Relaxed point defects in WSc2Al3 (R-3m)

Each is one defect in a periodic cell, named by the atoms that it adds and removes. Nearby atoms may have rearranged, and its site needn't be the most stable one. Unless it was free, the lattice is the bulk crystal's, which may come from another functional.

One Sc vacancy (Al24Sc15W8, net moment 0.8 μB), relaxed in r2SCAN:
47
Lattice="5.3712 -3.0944 -8.6684 5.3712 3.0944 8.6684 0 -0.016 26.0109" pbc="T T T"
Al 1.329 -0.765 -2.133
Sc 5.371 -3.098 -0.615
W 0 0 0.043
W 5.371 -0.011 -0.015
Al 5.371 -1.553 2.162
Al 1.35 0.776 2.209
Al 4.03 0.771 2.158
Al 6.713 0.771 2.158
Al 9.392 0.776 2.209
Sc 2.597 -1.501 3.879
Sc 8.145 -1.501 3.879
Sc 5.371 0.008 4.812
Al 4.027 -2.327 6.483
Al 2.712 0.012 6.492
Al 8.03 0.012 6.492
Al 4.042 2.329 6.535
Sc 5.371 -0.003 8.178
W 2.674 -1.548 8.657
Sc 2.688 1.544 9.172
Sc 8.055 1.544 9.172
Al 1.341 -0.779 10.832
Al 4.025 -0.781 10.829
Al 6.718 -0.781 10.829
Al 9.402 -0.779 10.832
Al 5.371 1.535 10.877
Sc 5.371 -3.106 12.532
W 5.371 -0.096 13.01
Al 5.371 -1.575 15.209
Al 4.028 0.733 15.161
Al 6.715 0.733 15.161
Al 1.345 0.767 15.151
Sc 2.687 -1.56 16.851
Sc 8.056 -1.56 16.851
W 2.697 1.546 17.325
Sc 5.371 -0.015 17.84
Al 2.689 -0.009 19.498
Al 8.054 -0.009 19.498
Sc 5.371 -0.111 21.22
W 2.611 -1.52 21.682
W 5.371 3.086 21.657
Sc 2.676 1.53 22.152
Sc 8.066 1.53 22.152
Al 4.001 -0.773 23.833
Al 6.741 -0.773 23.833
Al 5.371 1.534 23.821
Sc 5.371 3.082 26.489
W 2.76 1.575 30.35

One W vacancy (Al24Sc16W7), relaxed in r2SCAN:
47
Lattice="5.3712 -3.0944 -8.6684 5.3712 3.0944 8.6684 0 -0.016 26.0109" pbc="T T T"
Al 4.046 -2.331 -6.521
W 2.686 -1.547 -4.334
Sc 5.371 -3.099 -0.512
W 5.371 0 0
Al 1.325 0.764 2.147
Al 5.371 -1.549 2.175
Al 3.996 0.763 2.153
Al 6.746 0.763 2.153
Sc 2.664 -1.54 3.835
W 2.686 1.547 4.334
Sc 5.371 0.021 4.835
Al 4.025 -2.326 6.496
Al 2.71 0.019 6.517
Al 8.032 0.019 6.517
Sc 5.371 -0.052 8.172
W 2.686 -1.555 8.671
Sc 2.639 1.517 9.167
Sc 8.103 1.517 9.167
Al 1.346 -0.784 10.847
Al 4.035 -0.749 10.824
Al 6.708 -0.749 10.824
Al 5.371 1.563 10.82
Sc 2.707 1.555 12.504
Sc 5.371 -3.105 12.582
W 0 -0.008 13.005
W 5.371 -0.008 13.005
Sc 5.371 3.089 13.429
Sc 2.707 -1.571 13.507
Al 5.371 -1.578 15.191
Al 4.035 0.733 15.186
Al 6.708 0.733 15.186
Al 1.346 0.768 15.164
Sc 2.639 -1.533 16.844
Sc 8.103 -1.533 16.844
W 2.686 1.539 17.34
Sc 5.371 0.036 17.838
Al 2.71 -0.035 19.493
Al 8.032 -0.035 19.493
Al 4.025 2.31 19.515
Sc 5.371 -0.037 21.176
Sc 2.664 1.524 22.175
Al 5.371 1.533 23.835
Al 1.325 -0.779 23.864
Al 3.996 -0.779 23.857
Al 6.746 -0.779 23.857
Sc 5.371 3.083 26.523
Al 4.046 2.315 32.532

One Al vacancy (Al23Sc16W8, net moment 0.6 μB), relaxed in r2SCAN:
47
Lattice="5.3712 -3.0944 -8.6684 5.3712 3.0944 8.6684 0 -0.016 26.0109" pbc="T T T"
Al 6.731 -0.865 -2.157
W 5.384 -0.019 -0.01
Sc 2.686 -1.543 0.499
Al 5.371 -1.551 2.169
Al 1.34 0.771 2.167
Al 4.031 0.771 2.167
Sc 2.686 -1.535 3.839
W 5.358 -3.084 4.347
W 8.057 1.541 4.335
Sc 5.408 0.009 4.817
Sc 10.705 0.009 4.817
Al 4.011 -2.238 6.494
Al 8.057 -0.004 6.503
Al 4.011 2.23 6.512
Sc 5.408 -0.017 8.188
Sc 10.705 -0.017 8.188
W 8.057 -1.549 8.67
W 5.358 3.076 8.658
Sc 5.364 -3.099 9.16
Sc 2.686 1.527 9.166
Al 1.34 -0.779 10.839
Al 4.031 -0.779 10.839
Al 6.715 -0.782 10.848
Al 5.371 1.543 10.837
Sc 2.686 1.535 12.506
W 5.384 0.011 13.016
Sc 8.057 -1.539 13.506
Al 5.371 -1.559 15.174
Al 1.342 0.763 15.173
Al 4.029 0.763 15.173
Al 6.731 0.857 15.162
Sc 8.057 -1.533 16.853
W 8.057 1.487 17.344
Sc 5.379 -0.005 17.828
Al 4.027 -2.337 19.5
Al 2.686 -0.012 19.508
Al 8.057 -0.012 19.508
Al 4.027 2.313 19.516
Sc 5.379 -0.019 21.188
W 8.057 -1.511 21.672
Sc 8.057 1.509 22.163
Al 1.342 -0.787 23.843
Al 4.029 -0.787 23.843
Al 5.371 1.535 23.842
Sc 8.057 1.515 25.51
Al 6.715 0.758 28.169
Sc 5.364 3.075 29.856
